Relaxed structures from a DFT study of O on As's site at the antiphase boundary on (110) in InAs (F-43m)

They can include metastable forms and reference structures, such as a clean host or a free molecule. Learned potentials proposed many of the starting structures, and made any amorphous part.

A guest at one site (As63In64O, charge +1), relaxed in r2SCAN:
128
Lattice="8.6396 -6.1091 0 8.6396 6.1091 0 0 0 34.6394" pbc="T T T"
As 4.429 -1.23 1.027
As 12.854 -1.23 1.027
As 8.641 4.897 1.014
In 6.448 3.381 1.122
In 10.835 3.381 1.122
In 6.757 -2.61 1.178
In 10.527 -2.61 1.178
O 8.641 -1.473 1.377
In 8.641 0.043 2.986
In 4.297 0.333 3.143
In 12.986 0.332 3.143
In 8.641 -5.825 3.192
As 6.541 1.725 3.18
As 10.741 1.724 3.18
As 6.52 -4.251 3.251
As 10.762 -4.252 3.251
As 8.641 -1.259 5.28
As 4.278 -1.239 5.272
As 13.005 -1.239 5.272
As 8.641 4.86 5.32
In 6.459 -2.739 5.431
In 10.823 -2.739 5.431
In 6.512 3.306 5.365
In 10.771 3.306 5.365
As 6.475 -4.399 7.536
As 10.807 -4.399 7.536
In 8.641 0.134 7.544
As 6.469 1.687 7.509
As 10.813 1.687 7.509
In 8.641 -5.973 7.585
In 4.305 0.103 7.564
In 12.977 0.103 7.564
In 8.641 -1.688 9.64
As 6.482 -3.262 9.707
As 10.801 -3.262 9.707
In 4.319 -1.693 9.663
In 12.964 -1.693 9.663
As 6.48 2.835 9.682
As 10.802 2.835 9.682
In 8.641 4.414 9.657
In 2.158 1.202 11.848
In 6.481 1.204 11.836
In 10.801 1.204 11.836
In 15.124 1.202 11.848
As 4.319 -0.312 11.914
As 8.641 -0.312 11.899
As 12.963 -0.312 11.914
As 8.641 5.789 11.915
As 6.482 -3.341 13.993
As 10.8 -3.341 13.993
As 6.481 2.765 13.987
As 10.801 2.765 13.987
In 4.321 -1.818 14.081
In 8.641 -1.816 14.072
In 12.961 -1.818 14.081
In 8.641 4.288 14.084
As 4.32 -0.28 16.227
As 8.641 -0.28 16.221
As 12.962 -0.28 16.227
In 2.161 1.247 16.165
In 6.48 1.246 16.16
In 10.802 1.246 16.16
In 15.121 1.247 16.165
As 8.641 5.829 16.228
As 6.481 -3.326 18.325
As 10.801 -3.326 18.325
As 6.481 2.781 18.321
As 10.801 2.781 18.321
In 4.32 -1.801 18.394
In 8.641 -1.801 18.391
In 12.962 -1.801 18.394
In 8.641 4.308 18.395
In 2.161 1.258 20.477
In 6.481 1.257 20.473
In 10.801 1.257 20.473
In 15.121 1.258 20.477
As 4.321 -0.266 20.561
As 8.641 -0.267 20.559
As 12.961 -0.266 20.561
As 8.641 5.843 20.562
As 6.48 -3.332 22.639
As 10.802 -3.332 22.639
As 6.481 2.776 22.634
As 10.801 2.776 22.634
In 4.321 -1.814 22.717
In 8.641 -1.816 22.714
In 12.961 -1.814 22.717
In 8.641 4.294 22.717
As 4.322 -0.162 24.86
As 8.642 -0.165 24.86
As 12.961 -0.162 24.86
In 2.162 1.414 24.899
In 6.483 1.414 24.894
In 10.8 1.414 24.894
In 15.121 1.414 24.899
As 8.641 5.948 24.859
In 6.472 -2.873 26.985
In 10.81 -2.873 26.985
As 4.316 -1.291 27.039
As 8.641 -1.304 27.034
As 12.966 -1.291 27.039
In 6.488 3.243 26.972
In 10.794 3.243 26.972
As 8.641 4.831 27.045
In 8.642 0.364 29.14
In 8.642 -5.73 29.171
In 4.312 0.361 29.16
In 12.972 0.361 29.16
As 6.478 1.874 29.248
As 10.805 1.874 29.248
As 6.477 -4.21 29.276
As 10.806 -4.21 29.276
As 8.641 -1.233 31.316
As 8.641 4.919 31.326
In 6.436 -2.714 31.444
In 10.847 -2.714 31.444
As 4.297 -1.151 31.36
As 12.986 -1.151 31.36
In 6.479 3.401 31.385
In 10.803 3.401 31.385
In 8.641 0.542 33.216
In 8.641 -5.782 33.49
As 6.548 -4.172 33.643
As 10.735 -4.172 33.643
In 4.255 0.35 33.555
In 13.027 0.35 33.555
As 6.433 1.873 33.58
As 10.849 1.873 33.58
